Relaxed point defects in Mg (P63/mmc)

Each is one defect in a periodic cell, named by the atoms that it adds and removes. Nearby atoms may have rearranged, and its site needn't be the most stable one. Unless it was free, the lattice is the bulk crystal's, which may come from another functional.

One Mg vacancy (Mg47), relaxed in r2SCAN:
47
Lattice="0 0 10.311 9.5402 5.508 0 -9.5402 5.508 0" pbc="T T T"
Mg -3.158 1.838 1.289
Mg 3.158 1.838 1.289
Mg -7.963 4.609 1.289
Mg -4.771 4.591 1.289
Mg -1.581 4.569 1.289
Mg 1.581 4.569 1.289
Mg 4.771 4.591 1.289
Mg 7.963 4.609 1.289
Mg -3.18 7.344 1.289
Mg 0 7.343 1.289
Mg 3.18 7.344 1.289
Mg -1.57 0.929 3.843
Mg 1.57 0.929 3.843
Mg 0 3.649 3.843
Mg -6.362 3.675 3.866
Mg -3.173 3.668 3.865
Mg 3.173 3.668 3.865
Mg 6.362 3.675 3.866
Mg -4.773 6.426 3.866
Mg -1.588 6.423 3.866
Mg 1.588 6.423 3.866
Mg 4.773 6.426 3.866
Mg 0 9.188 3.865
Mg 0 1.836 6.444
Mg -7.945 4.594 6.444
Mg -4.77 4.59 6.444
Mg -1.584 4.592 6.444
Mg 1.584 4.592 6.444
Mg 4.77 4.59 6.444
Mg 7.945 4.594 6.444
Mg -6.361 7.338 6.444
Mg -3.18 7.344 6.444
Mg 0 7.344 6.444
Mg 3.18 7.344 6.444
Mg 6.361 7.338 6.444
Mg -1.57 0.929 9.045
Mg 1.57 0.929 9.045
Mg 0 3.649 9.045
Mg -6.362 3.675 9.022
Mg -3.173 3.668 9.024
Mg 3.173 3.668 9.024
Mg 6.362 3.675 9.022
Mg -4.773 6.426 9.022
Mg -1.588 6.423 9.022
Mg 1.588 6.423 9.022
Mg 4.773 6.426 9.022
Mg 0 9.188 9.024
